Relaxed structures from a DFT study of the reaction O-H* + O-SiMe2(NMe2)* → (O)2SiMe2* + HNMe2 (later ligand exchange; following O-H* + SiMe2(NMe2)2 → O-SiMe2(NMe2)* + HNMe2; the grafted Si is bonded to one O of the surface) on amorphous SiO2 with 4.1 OH per nm²

They can include metastable forms and reference structures, such as a clean host or a free molecule. Learned potentials proposed many of the starting structures, and made any amorphous part.

A slab (C2H16O60Si30), relaxed in r2SCAN+rVV10 with the first 34 atoms held:
108
Lattice="12.0481 0 0 -0.1842 12.0409 0 0 0 27.5" pbc="T T F"
H 6.495 8.504 6
H 1.397 2.37 6.221
H 5.891 4.253 6.189
H 11.44 11.547 6.236
O 0.269 11.59 6.618
O 0.771 2.226 6.933
O 8.161 3.645 7.092
H 10.634 4.226 7.212
Si 6.606 3.958 7.436
Si 6.571 8.685 7.449
Si 0.771 0.764 7.654
O 7.192 10.182 7.744
H 2.94 4.14 7.884
Si 9.444 3.98 8.027
O 5.941 2.668 8.148
O 7.549 7.546 8.092
O 5.076 8.57 8.086
O 2.237 0.405 8.21
O 6.488 5.182 8.481
O 9.145 0.083 8.704
O 11.695 0.874 8.784
O 9.067 5.368 8.81
O 3.884 10.753 8.875
O 9.703 2.679 8.951
Si 7.654 6.183 8.968
Si 7.948 10.878 9
Si 3.326 0.06 9.346
Si 10.2 1.178 9.301
Si 4.285 9.267 9.312
O 8.806 9.659 9.647
O 2.968 8.441 9.835
O 6.863 11.426 10.101
O 5.329 9.28 10.562
O 2.308 11.819 10.685
Si 3.019 4.3 9.331
O 3.013 5.895 9.466
O 4.47 1.165 9.659
Si 5.364 2.514 9.666
O 4.389 3.749 9.988
O 1.813 3.601 10.16
O 7.323 6.405 10.541
Si 2.847 7.023 10.579
O 6.538 2.61 10.794
O 10.355 1.097 10.902
Si 9.196 9.465 11.214
O 1.406 6.788 11.291
O 11.735 3.286 11.544
O 10.683 9.99 11.493
O 4.13 7.035 11.585
Si 1.303 3.322 11.674
O 8.997 7.951 11.71
Si 7.113 11.492 11.702
O 9.05 3.185 11.753
Si 10.46 2.371 11.907
Si 4.961 8.405 11.914
O 7.976 0.86 12.048
Si 7.621 2.435 11.988
Si 7.654 7.073 11.97
Si 2.009 0.29 12.139
O 8.176 10.353 12.1
O 1.953 1.924 12.216
O 0.327 11.801 12.366
O 6.407 7.992 12.491
O 1.692 4.581 12.654
O 5.868 11.331 12.72
Si 1.18 6.13 12.765
Si 11.421 10.588 12.8
O 3.98 9.27 12.854
O 7.932 6.051 13.194
O 2.768 11.634 13.264
O 10.724 1.844 13.401
O 11.72 6.148 13.378
O 0.245 9.345 13.353
O 7.137 2.784 13.491
O 1.965 7.196 13.723
O 10.331 11.235 13.841
Si 3.381 10.295 13.957
Si 1.181 8.486 14.368
Si 5.968 11.291 14.37
Si 10.318 0.7 14.467
H 8.028 10.401 14.455
Si 8.263 6.524 14.725
O 9.703 7.303 14.67
Si 11.185 6.673 14.839
O 7.154 10.282 14.849
O 6.263 0.744 14.935
O 8.79 1.05 14.874
Si 7.384 1.897 14.852
O 2.298 9.521 14.887
O 4.587 10.702 14.936
H 7.04 8.384 15.15
O 7.135 7.448 15.387
O 0.147 7.817 15.423
O 11.313 0.709 15.74
O 8.482 5.226 15.699
O 11.091 5.449 15.892
H 7.46 3.784 15.977
O 7.212 2.856 16.121
H 11.38 1.497 16.282
H 9.775 2.669 16.727
Si 9.745 5.13 16.797
C 9.891 3.433 17.494
H 9.473 7.428 17.652
H 10.868 3.331 17.974
C 9.516 6.428 18.091
H 9.122 3.237 18.242
H 8.585 6.269 18.638
H 10.34 6.412 18.808

A slab (C2H16O60Si30), relaxed in r2SCAN+rVV10 with the first 34 atoms held:
108
Lattice="12.0481 0 0 -0.1842 12.0409 0 0 0 27.5" pbc="T T F"
H 6.495 8.504 6
H 1.397 2.37 6.221
H 5.891 4.253 6.189
H 11.44 11.547 6.236
O 0.269 11.59 6.618
O 0.771 2.226 6.933
O 8.161 3.645 7.092
H 10.634 4.226 7.212
Si 6.606 3.958 7.436
Si 6.571 8.685 7.449
Si 0.771 0.764 7.654
O 7.192 10.182 7.744
H 2.94 4.14 7.884
Si 9.444 3.98 8.027
O 5.941 2.668 8.148
O 7.549 7.546 8.092
O 5.076 8.57 8.086
O 2.237 0.405 8.21
O 6.488 5.182 8.481
O 9.145 0.083 8.704
O 11.695 0.874 8.784
O 9.067 5.368 8.81
O 3.884 10.753 8.875
O 9.703 2.679 8.951
Si 7.654 6.183 8.968
Si 7.948 10.878 9
Si 3.326 0.06 9.346
Si 10.2 1.178 9.301
Si 4.285 9.267 9.312
O 8.806 9.659 9.647
O 2.968 8.441 9.835
O 6.863 11.426 10.101
O 5.329 9.28 10.562
O 2.308 11.819 10.685
Si 3.018 4.3 9.331
O 3.013 5.895 9.465
O 4.47 1.165 9.659
Si 5.365 2.514 9.666
O 4.389 3.75 9.988
O 1.813 3.601 10.16
O 7.323 6.406 10.541
Si 2.847 7.023 10.579
O 6.538 2.611 10.794
O 10.355 1.097 10.902
Si 9.197 9.465 11.213
O 1.407 6.789 11.291
O 11.735 3.286 11.545
O 10.683 9.99 11.492
O 4.131 7.034 11.584
Si 1.303 3.322 11.675
O 8.998 7.951 11.71
Si 7.113 11.492 11.702
O 9.049 3.185 11.756
Si 10.46 2.37 11.908
Si 4.961 8.404 11.913
O 7.976 0.86 12.048
Si 7.621 2.435 11.989
Si 7.654 7.073 11.97
Si 2.01 0.29 12.14
O 8.177 10.354 12.101
O 1.953 1.924 12.217
O 0.329 11.801 12.367
O 6.408 7.992 12.491
O 1.692 4.581 12.655
O 5.868 11.329 12.72
Si 1.18 6.131 12.766
Si 11.421 10.588 12.799
O 3.979 9.269 12.854
O 7.933 6.05 13.193
O 2.77 11.635 13.263
O 10.724 1.842 13.401
O 11.719 6.15 13.378
O 0.245 9.344 13.351
O 7.134 2.782 13.491
O 1.965 7.196 13.724
O 10.33 11.235 13.839
Si 3.382 10.295 13.956
Si 1.181 8.487 14.367
H 8.024 10.388 14.437
Si 5.969 11.288 14.37
Si 10.316 0.698 14.467
Si 8.265 6.519 14.725
O 9.703 7.302 14.672
Si 11.185 6.674 14.84
O 7.157 10.278 14.846
O 6.262 0.74 14.936
O 8.789 1.051 14.874
Si 7.381 1.895 14.852
O 2.297 9.522 14.886
O 4.588 10.698 14.936
H 7.039 8.376 15.156
O 7.134 7.439 15.391
O 0.147 7.819 15.423
O 11.311 0.705 15.74
O 8.486 5.218 15.693
O 11.095 5.449 15.892
H 7.455 3.782 15.977
O 7.206 2.854 16.121
H 11.365 1.486 16.293
H 9.768 2.653 16.696
Si 9.75 5.115 16.791
C 9.906 3.409 17.467
H 9.462 7.399 17.68
H 10.893 3.299 17.925
C 9.512 6.393 18.102
H 9.153 3.21 18.231
H 8.582 6.217 18.646
H 10.334 6.371 18.82
